Relaxed structures from a DFT study of a Ga dangling bond (backed by three As) near the interface of HfO2 on GaAs(110)

They can include metastable forms and reference structures, such as a clean host or a free molecule. Learned potentials proposed many of the starting structures, and made any amorphous part.

A periodic cell (As96Ga96H7Hf78O156, charge +1), relaxed in HSE06:
433
Lattice="11.3358 12.0234 0 -11.3358 12.0234 0 -0.0142 0.5917 27.5038" pbc="T T T"
As -4.287 12.135 -0.002
As 7.05 12.136 -0.002
Ga -3.125 14.291 0.112
Ga 8.21 14.293 0.111
As -10.085 12.128 0.305
As 1.251 12.128 0.304
As -4.434 16.394 0.287
As 6.899 16.395 0.286
As 1.327 4.037 0.435
Ga -8.502 14.068 0.434
Ga 2.834 14.068 0.434
As 1.327 16.06 0.436
Ga -2.642 10.371 0.477
Ga 8.695 10.373 0.479
Ga -2.831 6.161 0.631
Ga -8.674 10.153 0.575
Ga 2.661 10.152 0.573
Ga -2.83 18.185 0.633
As 1.293 8.077 0.72
As -4 8.314 0.651
As 7.339 8.315 0.652
As 1.294 20.101 0.723
Ga 2.628 6.025 0.796
Ga 2.63 18.047 0.799
As -1.522 2.174 2.192
Ga -5.487 12.209 2.198
Ga 5.849 12.21 2.197
As -1.52 14.196 2.192
Ga 0.019 0.227 2.403
As -7.023 10.243 2.373
As 4.314 10.242 2.371
Ga 0.019 12.249 2.401
As -7.035 14.14 2.414
As 4.3 14.141 2.415
Ga -5.676 16.195 2.41
Ga 5.66 16.195 2.412
Ga -0.028 4.083 2.458
As 4.323 6.208 2.498
Ga -5.634 8.239 2.504
Ga 5.702 8.239 2.502
Ga -0.026 16.105 2.459
As 4.322 18.231 2.503
As -1.382 6.136 2.563
As -1.376 10.248 2.553
As -1.379 18.159 2.564
As -1.374 22.272 2.555
Ga -0.084 8.198 2.701
Ga -0.082 20.222 2.704
As -4.254 12.194 4.349
As 7.083 12.194 4.348
Ga -2.817 14.178 4.301
Ga 8.517 14.181 4.301
As 1.467 4.154 4.405
Ga -8.464 10.241 4.402
Ga 2.871 10.24 4.397
As -9.902 12.237 4.426
As 1.435 12.236 4.426
Ga -8.415 14.184 4.441
Ga 2.921 14.183 4.442
As -4.254 16.17 4.417
As 1.468 16.176 4.407
As 7.08 16.172 4.419
Ga -2.862 6.154 4.504
Ga 2.859 6.185 4.478
As -4.228 8.197 4.498
As 7.111 8.196 4.494
Ga -2.837 10.221 4.504
Ga 8.501 10.222 4.505
Ga -2.86 18.175 4.505
Ga 2.86 18.209 4.486
As 1.473 8.209 4.551
As 1.474 20.233 4.555
As -1.405 2.182 6.336
As -1.403 14.204 6.336
Ga 0.03 4.175 6.392
As -7.079 10.208 6.43
As 4.26 10.208 6.424
Ga -5.643 12.195 6.369
Ga 0.024 12.21 6.449
Ga 5.693 12.197 6.367
Ga -5.648 16.188 6.439
Ga 0.034 16.194 6.396
Ga 5.686 16.192 6.444
Ga 0.024 0.19 6.45
As -1.396 6.18 6.464
As 4.286 6.181 6.476
Ga -5.661 8.204 6.476
Ga 0.018 8.192 6.522
Ga 5.675 8.203 6.467
As -1.387 10.2 6.486
As -7.059 14.19 6.472
As 4.278 14.19 6.473
As -1.391 18.202 6.463
As 4.283 18.206 6.486
Ga 0.023 20.215 6.529
As -1.383 22.224 6.486
Ga 8.519 14.209 8.35
As 1.463 4.187 8.379
Ga -8.494 10.212 8.446
Ga 2.838 10.21 8.433
As -4.217 12.184 8.364
As 7.121 12.187 8.362
Ga -2.812 14.199 8.351
As -4.236 16.199 8.445
As 1.467 16.21 8.382
Ga -2.825 6.188 8.457
Ga 2.868 6.19 8.477
As -4.237 8.205 8.473
As 1.45 8.183 8.507
As 7.114 8.203 8.458
Ga -2.789 10.188 8.497
Ga 8.554 10.196 8.498
As -9.923 12.203 8.489
As 1.415 12.202 8.489
Ga -8.488 14.186 8.466
Ga 2.852 14.185 8.469
As 7.093 16.204 8.451
Ga -2.815 18.202 8.457
Ga 2.875 18.213 8.498
As 1.454 20.207 8.513
As -1.354 2.205 10.329
Ga -5.654 12.186 10.34
Ga 5.684 12.199 10.335
As -1.347 14.223 10.331
Ga 0.062 4.203 10.357
Ga 5.649 8.235 10.415
Ga -5.7 16.189 10.426
Ga 0.08 16.214 10.368
Ga 5.635 16.204 10.442
As -1.386 18.193 10.446
As -1.406 6.174 10.453
As 4.273 6.206 10.502
Ga 0.047 8.144 10.517
Ga -5.682 8.236 10.457
As -7.132 10.219 10.473
As -1.34 10.162 10.509
As 4.211 10.223 10.46
Ga -11.302 12.213 10.544
Ga 0.031 12.201 10.541
As -7.091 14.174 10.479
As 4.245 14.181 10.485
As 4.266 18.234 10.527
Ga 0.07 20.166 10.536
As -1.326 22.184 10.507
As -4.051 12.181 12.206
As 7.294 12.205 12.198
Ga -2.823 14.286 12.247
As 1.518 4.154 12.327
Ga 8.514 14.323 12.252
As 1.534 16.192 12.338
Ga -2.949 6.217 12.362
As 7.111 8.23 12.408
As -4.296 16.201 12.422
As 7.029 16.22 12.444
Ga -2.909 18.189 12.358
As -4.308 8.233 12.461
Ga -2.759 10.119 12.501
Ga -8.59 10.21 12.499
Ga 2.723 10.205 12.457
Ga 8.614 10.178 12.509
Ga 2.935 6.136 12.585
As 1.442 8.116 12.564
As -9.965 12.233 12.646
Ga -8.414 14.147 12.576
Ga 2.917 14.149 12.582
As 1.463 20.137 12.577
As 1.368 12.232 12.651
Ga 2.982 18.166 12.656
Ga -5.65 12.092 13.938
Ga 5.715 12.121 13.94
Ga 5.368 8.165 14.073
As -1.305 2.36 14.205
Ga 0.006 4.52 14.161
As -1.312 14.367 14.202
Ga 0.004 16.521 14.162
As -1.662 6.249 14.41
Ga -0.157 8.201 14.431
As -7.174 10.232 14.417
As 4.169 10.247 14.392
As -1.656 18.27 14.416
Ga -0.146 20.229 14.426
Ga -5.683 8.245 14.516
Ga -5.609 16.141 14.506
Ga 5.701 16.186 14.538
Ga -0.21 12.234 14.644
Ga 11.139 12.254 14.637
As -6.988 14.081 14.562
As 4.351 14.071 14.568
As 4.268 6.123 14.731
As -1.538 10.199 14.683
As -1.524 22.236 14.682
As 4.299 18.204 14.76
H -2.359 14.422 15.296
H 8.985 14.446 15.298
O 1.181 5.1 15.424
O 1.16 17.085 15.443
O -4.86 11.692 15.61
O 6.481 11.662 15.608
H -4.727 8.466 15.735
O -4.329 16.162 15.965
O 7.019 16.159 15.966
O 0.402 8.036 16.322
O 0.389 20.055 16.321
O 0.083 0.747 16.517
O 0.082 12.766 16.52
Hf -6.97 11.946 16.625
Hf 4.375 11.954 16.64
Hf -3.01 5.632 16.744
Hf -3.026 17.648 16.733
Hf 1.557 6.278 16.849
Hf 1.562 18.292 16.837
O -2.678 7.902 17.218
O -2.72 19.959 17.19
O -2.283 3.833 17.32
Hf -1.104 9.079 17.34
O -2.293 15.849 17.312
Hf -1.113 21.104 17.337
O -4.807 6.308 17.441
Hf -4.111 11.619 17.396
Hf 7.242 11.642 17.398
O -4.826 18.39 17.383
O -8.603 10.778 17.488
O 2.742 10.777 17.479
O -8.26 13.239 17.468
O -5.481 13.23 17.475
O 3.084 13.235 17.48
O 5.851 13.229 17.469
O 3.244 7.501 17.628
Hf -4.411 14.895 17.635
Hf 6.919 14.911 17.631
O 3.231 19.529 17.632
Hf -0.95 2.351 17.658
O 2.902 4.938 17.698
O -2.808 13.345 17.704
O 8.519 13.358 17.683
Hf -0.952 14.371 17.658
O 2.885 16.961 17.721
O -5.971 10.529 17.779
O 5.374 10.513 17.766
O -2.362 10.669 17.82
O 8.98 10.682 17.817
O -6.237 15.83 17.868
O 5.085 15.82 17.858
Hf 4.644 5.954 18.034
Hf 4.632 17.981 18.015
O 0.23 5.549 18.058
Hf -10.041 12.216 18.065
Hf 1.295 12.215 18.069
O 0.226 17.587 18.056
O 1.077 2.482 18.212
O 1.077 14.501 18.211
Hf -8.13 15.064 18.39
Hf 3.201 15.066 18.397
Hf -7.64 9.312 18.482
Hf 3.699 9.313 18.483
O -2.619 5.969 18.745
O 0.063 10.439 18.676
O -2.637 17.998 18.724
O 0.055 22.455 18.679
Hf -3.922 7.579 18.933
Hf -3.923 19.615 18.929
O -0.701 7.957 19.059
O -0.523 12.977 19.135
O 10.808 12.974 19.13
O -0.739 19.983 19.057
O -6.067 7.765 19.231
O 5.276 7.766 19.235
O -4.085 11.801 19.496
O 7.255 11.801 19.493
Hf -2.015 11.719 19.606
Hf 9.33 11.71 19.616
Hf -0.803 17.975 19.645
O -0.922 3.472 19.681
Hf -0.794 5.951 19.653
O -4.183 15.25 19.669
O 7.152 15.256 19.666
O -0.926 15.498 19.676
O 2.152 9.093 19.866
O -3.667 9.286 19.877
O 7.68 9.293 19.875
O 2.147 21.111 19.866
O 2.247 3.773 20.049
O -9.405 12.721 19.989
O 1.932 12.719 19.993
O -7.002 14.184 20.045
O 4.336 14.184 20.049
O -6.413 17.271 19.99
O 4.91 17.266 19.986
O 2.242 15.788 20.058
O -7.134 10.37 20.221
O 4.212 10.368 20.217
Hf 0.72 2.428 20.443
Hf 0.16 9.176 20.379
Hf 0.714 14.448 20.444
Hf 0.156 21.187 20.377
Hf -5.064 10.489 20.656
Hf 6.277 10.491 20.66
O -4.096 6.83 20.83
O -4.09 18.861 20.829
Hf -2.564 3.405 20.938
Hf -2.564 15.427 20.939
O 0.666 6.387 21.05
O -2.4 13.287 20.982
O 8.937 13.284 20.982
Hf -5.812 15.486 20.979
Hf 5.523 15.492 20.977
O 0.66 18.416 21.038
O -1.216 10.613 21.085
O -1.208 22.63 21.092
O -1.939 5.297 21.23
Hf -7.848 12.625 21.249
O -1.944 17.321 21.222
Hf 5.26 6.814 21.271
Hf 3.489 12.632 21.252
Hf 5.252 18.834 21.262
O 3.289 7.077 21.448
O 3.282 19.1 21.453
Hf 2.263 5.173 21.571
O -5.917 12.117 21.615
O 5.421 12.116 21.615
Hf 2.257 17.198 21.568
O -1.282 8.06 21.683
Hf -8.22 9.173 21.748
Hf 3.12 9.173 21.748
O -1.29 20.078 21.689
O -6.055 8.834 21.883
O 5.287 8.836 21.886
O 0.157 1.299 22.09
O 0.9 3.7 22.119
O 0.158 13.321 22.091
O 0.89 15.726 22.119
O -4.123 16.365 22.12
O 7.213 16.363 22.121
O 1.14 8.925 22.23
O -7.23 16.309 22.248
O 4.101 16.311 22.248
O 1.133 20.947 22.231
O -3.814 10.854 22.345
O 7.526 10.857 22.346
Hf -3.171 6.267 22.587
O -8.286 11.071 22.565
O 3.055 11.072 22.564
O -8.446 13.9 22.593
O 2.887 13.903 22.595
Hf -3.167 18.293 22.586
Hf -2.143 9.584 22.745
O -5.412 14.348 22.717
O 5.921 14.349 22.717
Hf -2.142 21.607 22.751
O -2.027 2.998 22.86
Hf -1.671 12.931 22.878
Hf 9.665 12.933 22.88
O -2.025 15.022 22.86
Hf 0.193 7.255 23.066
Hf 0.191 19.279 23.068
O -5.466 6.516 23.182
O -5.463 18.54 23.186
O -3.596 8.273 23.336
O -3.596 20.299 23.342
O 1.774 5.905 23.385
Hf -5.083 12.279 23.409
Hf 6.252 12.281 23.411
O 1.768 17.926 23.383
O -1.357 6.066 23.621
O -1.356 18.085 23.62
Hf 0.951 2.416 23.75
O -1.312 11.151 23.801
Hf 0.947 14.443 23.751
O -1.312 23.176 23.805
Hf -5.535 8.656 23.915
Hf 5.801 8.658 23.921
O -7.81 8.848 23.948
O 3.529 8.846 23.948
O -3.431 13.168 24.047
O 7.904 13.169 24.049
Hf -7.116 15.068 23.97
Hf 4.217 15.071 23.969
Hf -3.743 15.212 24.019
Hf 7.59 15.213 24.019
O -1.084 8.607 24.183
O -1.083 20.629 24.187
O -5.803 10.61 24.304
O 5.535 10.612 24.306
O -3.532 5.327 24.483
O -6.749 12.98 24.487
O 4.585 12.981 24.487
O -3.531 17.351 24.484
O -0.619 1.452 24.618
Hf -7.922 11.381 24.559
Hf 3.412 11.382 24.559
O -0.621 13.474 24.617
O -9.62 12.439 24.671
O 1.715 12.439 24.67
O 2.421 3.225 24.84
O 4.003 5.045 24.79
O 2.418 15.25 24.841
O 4 17.071 24.788
O 0.179 4.237 24.898
O 0.177 16.26 24.901
O -5.42 15.565 25.02
O 5.913 15.568 25.019
O 0.877 7.285 25.169
Hf -5.525 17.71 25.203
Hf 5.809 17.712 25.2
O 0.879 19.308 25.17
Hf 2.027 5.257 25.29
O 0.953 9.876 25.339
Hf 2.025 17.282 25.291
O 0.953 21.899 25.341
Hf -1.525 5.096 25.378
Hf -0.033 11.672 25.403
Hf -1.527 17.119 25.38
Hf -0.032 23.696 25.405
O -5.65 7.629 25.561
O 5.687 7.626 25.565
Hf 2.543 8.543 25.674
Hf 2.545 20.567 25.676
O -2.526 3.383 25.789
O -2.526 15.405 25.79
Hf -0.607 8.577 26.087
Hf -0.605 20.601 26.092
O -7.923 10.318 26.314
O 3.412 10.317 26.312
O 3.105 6.773 26.42
O 3.106 18.796 26.422
O -1.601 6.787 26.57
O -1.329 10.432 26.601
O -1.599 18.811 26.572
O -1.327 22.456 26.603
H -7.45 14.636 26.787
H 3.886 14.636 26.788
H -4.914 8.851 26.96
H 6.425 8.853 26.961

A periodic cell (As96Ga96H7Hf78O156, net moment 1 μB), relaxed in HSE06:
433
Lattice="11.3358 12.0234 0 -11.3358 12.0234 0 -0.0142 0.5917 27.5038" pbc="T T T"
As -4.284 12.136 0
As 7.051 12.136 -0.001
Ga -3.124 14.293 0.108
Ga 8.211 14.293 0.11
As -10.085 12.127 0.304
As 1.25 12.128 0.304
As -4.435 16.396 0.284
As 6.9 16.396 0.285
As 1.328 4.037 0.436
Ga -8.501 14.068 0.436
Ga 2.834 14.067 0.435
As 1.328 16.06 0.435
Ga -2.639 10.371 0.478
Ga 8.697 10.371 0.477
Ga -2.829 6.161 0.632
As 7.338 8.314 0.649
Ga -8.674 10.152 0.574
Ga 2.661 10.152 0.574
Ga -2.828 18.184 0.631
As 1.292 8.078 0.721
As -3.998 8.315 0.652
As 1.292 20.1 0.72
Ga 2.63 6.025 0.798
Ga 2.63 18.048 0.797
As -1.521 2.174 2.192
Ga -5.484 12.209 2.2
Ga 5.851 12.209 2.2
As -1.52 14.197 2.193
Ga 0.02 0.227 2.403
As -7.022 10.242 2.373
As 4.313 10.242 2.373
Ga 0.02 12.25 2.404
As -7.034 14.141 2.417
As 4.301 14.14 2.416
Ga -5.674 16.196 2.412
Ga 5.662 16.196 2.412
Ga -0.025 4.082 2.461
As 4.323 6.208 2.503
Ga -5.633 8.239 2.505
Ga 5.703 8.239 2.502
Ga -0.025 16.105 2.46
As 4.323 18.231 2.502
As -1.38 6.136 2.565
As -1.374 10.248 2.555
As -1.38 18.159 2.563
As -1.375 22.271 2.554
Ga -0.081 8.198 2.705
Ga -0.081 20.221 2.703
Ga -2.816 14.18 4.305
Ga 8.519 14.18 4.304
As 1.468 4.153 4.409
Ga -8.463 10.241 4.403
Ga 2.873 10.241 4.406
As -9.901 12.237 4.427
As -4.253 12.194 4.351
As 1.435 12.237 4.429
As 7.083 12.194 4.351
Ga -8.413 14.183 4.445
Ga 2.923 14.183 4.446
As -4.254 16.171 4.42
As 1.468 16.176 4.408
As 7.081 16.172 4.421
Ga -2.86 6.153 4.508
Ga 2.861 6.185 4.488
As -4.227 8.197 4.499
As 7.109 8.196 4.495
Ga -2.834 10.221 4.509
Ga 8.501 10.221 4.506
Ga -2.86 18.176 4.506
Ga 2.861 18.209 4.487
As 1.474 8.21 4.556
As 1.474 20.233 4.554
As -1.405 2.182 6.338
As -1.404 14.204 6.34
Ga 0.034 4.174 6.399
As -7.078 10.208 6.431
As 4.258 10.207 6.434
Ga -5.641 12.196 6.375
Ga 5.693 12.195 6.374
Ga -5.648 16.191 6.448
Ga 0.034 16.196 6.399
Ga 5.688 16.191 6.448
Ga 0.024 0.189 6.454
As -1.394 6.18 6.468
As 4.284 6.182 6.488
Ga -5.659 8.204 6.48
Ga 0.023 8.192 6.533
Ga 5.678 8.203 6.476
As -1.385 10.2 6.491
Ga 0.026 12.211 6.457
As -7.058 14.19 6.476
As 4.278 14.19 6.476
As -1.393 18.202 6.465
As 4.283 18.206 6.487
Ga 0.022 20.215 6.53
As -1.385 22.223 6.487
As 1.464 4.188 8.386
Ga -8.495 10.212 8.448
As -4.215 12.185 8.368
As 7.119 12.184 8.366
Ga -2.814 14.204 8.357
Ga 8.518 14.204 8.354
As 1.466 16.209 8.384
Ga -2.821 6.187 8.465
Ga 2.875 6.189 8.504
As -4.235 8.205 8.475
As 1.454 8.183 8.517
As 7.104 8.202 8.469
Ga -2.785 10.188 8.506
Ga 2.843 10.211 8.455
Ga 8.55 10.187 8.501
As -9.923 12.204 8.491
As 1.414 12.202 8.495
Ga -8.486 14.187 8.474
Ga 2.852 14.185 8.476
As -4.24 16.202 8.454
As 7.095 16.203 8.454
Ga -2.82 18.208 8.461
Ga 2.874 18.212 8.5
As 1.453 20.206 8.513
As -1.357 2.203 10.333
Ga -5.656 12.189 10.344
Ga 5.681 12.19 10.345
As -1.352 14.227 10.337
Ga 0.065 4.198 10.369
Ga -5.702 16.199 10.444
Ga 0.073 16.221 10.371
Ga 5.633 16.2 10.445
As -1.398 6.176 10.457
As 4.271 6.21 10.531
Ga 0.063 8.143 10.538
Ga -5.682 8.236 10.458
Ga 5.66 8.235 10.459
As -7.132 10.22 10.473
As -1.331 10.161 10.515
As 4.21 10.217 10.481
As -7.092 14.178 10.486
As 4.245 14.177 10.489
As -1.395 18.194 10.452
As 4.267 18.234 10.527
Ga 0.06 20.165 10.533
As -1.332 22.184 10.508
Ga 0.027 24.232 10.545
Ga 0.032 12.206 10.553
As -4.047 12.184 12.205
As 7.291 12.185 12.203
As 1.525 4.166 12.332
Ga -2.836 14.303 12.252
Ga 8.5 14.305 12.251
As 1.533 16.192 12.336
Ga -2.947 6.215 12.36
As -4.304 16.217 12.442
As 7.031 16.219 12.442
Ga -2.941 18.234 12.355
As -4.306 8.232 12.46
As 7.045 8.23 12.464
Ga -2.758 10.12 12.502
Ga 8.583 10.124 12.496
Ga -8.595 10.207 12.499
Ga 2.758 10.202 12.515
As 1.465 8.113 12.58
As -9.971 12.229 12.645
Ga -8.427 14.15 12.583
Ga 2.915 14.149 12.59
As 1.458 20.136 12.574
Ga 2.976 6.139 12.655
As 1.374 12.226 12.654
Ga 2.977 18.167 12.656
Ga -5.651 12.093 13.931
Ga 5.697 12.096 13.938
As -1.318 2.345 14.203
Ga -0.004 4.501 14.154
As -1.316 14.367 14.202
Ga -0.001 16.524 14.155
As -1.66 6.245 14.408
Ga -0.151 8.199 14.424
As -7.173 10.23 14.413
As 4.191 10.225 14.435
As -1.66 18.266 14.406
Ga -0.154 20.223 14.423
Ga -5.685 8.246 14.513
Ga -5.643 16.17 14.529
Ga 5.698 16.185 14.533
Ga 5.698 8.214 14.559
Ga -0.207 12.237 14.633
Ga 11.127 12.239 14.633
As -6.986 14.073 14.559
As 4.36 14.079 14.563
As -1.535 10.198 14.682
As -1.536 22.224 14.679
As 4.295 6.158 14.767
As 4.3 18.207 14.758
H -2.361 14.427 15.296
H 8.972 14.426 15.296
O 1.152 5.057 15.443
O 1.155 17.083 15.443
O -4.858 11.69 15.605
O 6.497 11.693 15.607
H -4.728 8.467 15.732
O -4.325 16.155 15.966
O 7.018 16.16 15.968
O 0.4 8.027 16.32
O 0.394 20.051 16.32
O 0.08 0.745 16.517
O 0.078 12.768 16.516
Hf -6.97 11.95 16.616
Hf 4.368 11.956 16.62
Hf -3.01 5.626 16.737
Hf -3.024 17.649 16.724
Hf 1.563 6.266 16.832
Hf 1.566 18.293 16.83
O -2.678 7.901 17.215
O -2.706 19.951 17.199
O -2.277 3.831 17.312
Hf -1.103 9.077 17.332
O -2.284 15.854 17.308
Hf -1.112 21.105 17.328
O -4.805 6.31 17.439
Hf -4.112 11.62 17.39
Hf 7.228 11.629 17.397
O -4.816 18.351 17.423
O -8.603 10.779 17.483
O 2.735 10.782 17.486
O -8.259 13.238 17.468
O -5.48 13.229 17.471
O 3.075 13.241 17.467
O 5.856 13.234 17.473
O 3.231 7.505 17.635
Hf -0.953 14.371 17.648
Hf -4.415 14.9 17.63
Hf 6.922 14.905 17.63
O 3.236 19.529 17.633
Hf -0.949 2.347 17.651
O 2.887 4.934 17.718
O -2.807 13.346 17.702
O 8.529 13.352 17.706
O 2.891 16.959 17.712
O -5.97 10.529 17.775
O 5.371 10.529 17.773
O -2.365 10.667 17.816
O 8.976 10.678 17.818
O -6.245 15.821 17.865
O 5.091 15.821 17.865
Hf 4.631 5.957 18.01
Hf 4.635 17.98 18.012
O 0.236 5.56 18.061
Hf -10.04 12.218 18.062
Hf 1.295 12.22 18.061
O 0.244 17.588 18.064
O 1.079 2.481 18.212
O 1.076 14.506 18.209
Hf -8.131 15.062 18.391
Hf 3.204 15.065 18.389
Hf -7.637 9.316 18.475
Hf 3.7 9.316 18.474
O -2.618 5.965 18.742
O 0.055 10.442 18.676
O -2.621 17.998 18.723
O 0.057 22.463 18.674
Hf -3.917 7.578 18.928
Hf -3.921 19.608 18.921
O -0.52 0.956 19.135
O -0.708 7.96 19.061
O -0.522 12.98 19.132
O -0.723 19.986 19.055
O -6.062 7.765 19.232
O 5.271 7.766 19.231
O -4.082 11.8 19.494
O 7.255 11.805 19.5
Hf -0.792 5.952 19.649
Hf -2.01 11.717 19.596
Hf 9.327 11.72 19.603
Hf -0.798 17.979 19.642
O -0.92 3.477 19.681
O -4.183 15.255 19.666
O 7.153 15.257 19.668
O -0.924 15.5 19.675
O 2.15 9.095 19.865
O -3.665 9.283 19.879
O 7.669 9.287 19.875
O 2.148 21.116 19.864
O -9.402 12.719 19.989
O 1.933 12.721 19.988
O -6.999 14.182 20.049
O 4.336 14.183 20.048
O -6.427 17.267 19.988
O 4.907 17.267 19.988
O 2.248 3.764 20.057
O 2.246 15.789 20.054
O -7.131 10.37 20.217
O 4.207 10.371 20.215
Hf 0.717 2.426 20.439
Hf 0.159 9.178 20.374
Hf 0.715 14.451 20.436
Hf 0.157 21.198 20.37
Hf -5.061 10.49 20.652
Hf 6.275 10.492 20.653
O -4.092 6.828 20.828
O -4.091 18.854 20.822
Hf -2.562 3.407 20.935
Hf -2.563 15.428 20.932
O -2.4 13.288 20.977
O 8.938 13.29 20.981
Hf -5.813 15.492 20.973
Hf 5.523 15.492 20.973
O 0.662 18.412 21.046
O 0.665 6.385 21.052
O -1.218 10.616 21.084
O -1.216 22.637 21.084
O -1.938 5.299 21.231
Hf -7.846 12.627 21.247
Hf 3.488 12.628 21.247
O -1.942 17.322 21.222
Hf 5.257 6.817 21.253
Hf 5.255 18.84 21.255
O 3.286 7.077 21.453
O 3.285 19.101 21.452
Hf 2.265 5.171 21.569
O -5.916 12.115 21.616
O 5.418 12.116 21.617
Hf 2.262 17.197 21.565
O -1.283 8.06 21.683
Hf -8.22 9.174 21.742
Hf 3.118 9.174 21.742
O -1.287 20.082 21.683
O -6.055 8.837 21.883
O 5.282 8.838 21.882
O 0.16 1.296 22.089
O 0.899 3.7 22.121
O 0.16 13.32 22.086
O 0.896 15.724 22.117
O -4.122 16.362 22.118
O 7.213 16.363 22.121
O 1.137 8.926 22.229
O 4.101 16.305 22.25
O 1.134 20.95 22.227
O -3.813 10.854 22.345
O 7.523 10.856 22.345
O -7.233 16.303 22.252
Hf -3.17 6.267 22.584
O -8.283 11.07 22.563
O 3.052 11.07 22.562
O -8.446 13.896 22.597
O 2.889 13.897 22.596
Hf -3.169 18.292 22.579
Hf -2.143 9.585 22.742
O -5.411 14.347 22.716
O 5.924 14.348 22.717
Hf -2.142 21.609 22.742
O -2.025 3 22.86
Hf -1.669 12.931 22.87
Hf 9.667 12.933 22.875
O -2.024 15.021 22.856
Hf 0.194 7.255 23.062
Hf 0.192 19.279 23.059
O -5.466 6.517 23.179
O -5.464 18.541 23.176
O -3.596 8.274 23.336
O -3.596 20.298 23.334
O 1.775 5.904 23.385
Hf -5.081 12.278 23.407
Hf 6.254 12.279 23.408
O 1.772 17.927 23.381
O -1.356 6.067 23.622
O -1.356 18.089 23.616
Hf 0.953 2.415 23.747
Hf 0.951 14.439 23.745
O -1.311 11.152 23.799
O -1.311 23.176 23.8
Hf -5.534 8.656 23.913
Hf 5.802 8.656 23.912
O -7.809 8.849 23.948
O 3.527 8.85 23.949
O -3.428 13.167 24.044
O 7.906 13.169 24.047
Hf -7.115 15.066 23.969
Hf 4.219 15.067 23.968
Hf -3.743 15.211 24.011
Hf 7.591 15.212 24.014
O -1.085 8.608 24.182
O -1.085 20.631 24.182
O -5.8 10.609 24.305
O 5.536 10.61 24.305
O -3.531 5.327 24.482
O -6.747 12.978 24.488
O 4.587 12.978 24.487
O -3.53 17.35 24.478
O -0.617 1.451 24.616
Hf -7.92 11.378 24.556
Hf 3.415 11.378 24.556
O -0.618 13.474 24.612
O -9.618 12.435 24.671
O 1.717 12.435 24.67
O 2.421 3.224 24.841
O 4.003 5.045 24.79
O 2.419 15.248 24.839
O 4.001 17.069 24.788
O 0.179 4.238 24.9
O 0.178 16.261 24.898
O -5.419 15.566 25.017
O 5.915 15.567 25.018
O 0.878 7.286 25.168
Hf -5.523 17.711 25.193
Hf 5.81 17.711 25.195
O 0.878 19.309 25.166
Hf 2.027 5.257 25.289
O 0.953 9.875 25.34
Hf 2.025 17.28 25.287
O 0.953 21.898 25.339
Hf -1.525 5.096 25.377
Hf -0.033 11.673 25.399
Hf -1.526 17.12 25.373
Hf -0.032 23.696 25.4
O -5.648 7.627 25.559
O 5.689 7.626 25.558
Hf 2.543 8.543 25.674
Hf 2.543 20.566 25.673
O -2.526 3.382 25.789
O -2.525 15.406 25.787
Hf -0.606 8.577 26.085
Hf -0.606 20.6 26.084
O -7.924 10.317 26.313
O 3.412 10.317 26.313
O 3.105 6.774 26.421
O 3.105 18.796 26.42
O -1.6 6.786 26.57
O -1.329 10.433 26.599
O -1.6 18.809 26.567
O -1.328 22.456 26.599
H -7.45 14.636 26.789
H 3.885 14.636 26.788
H 6.427 8.85 26.956
H -4.911 8.851 26.96
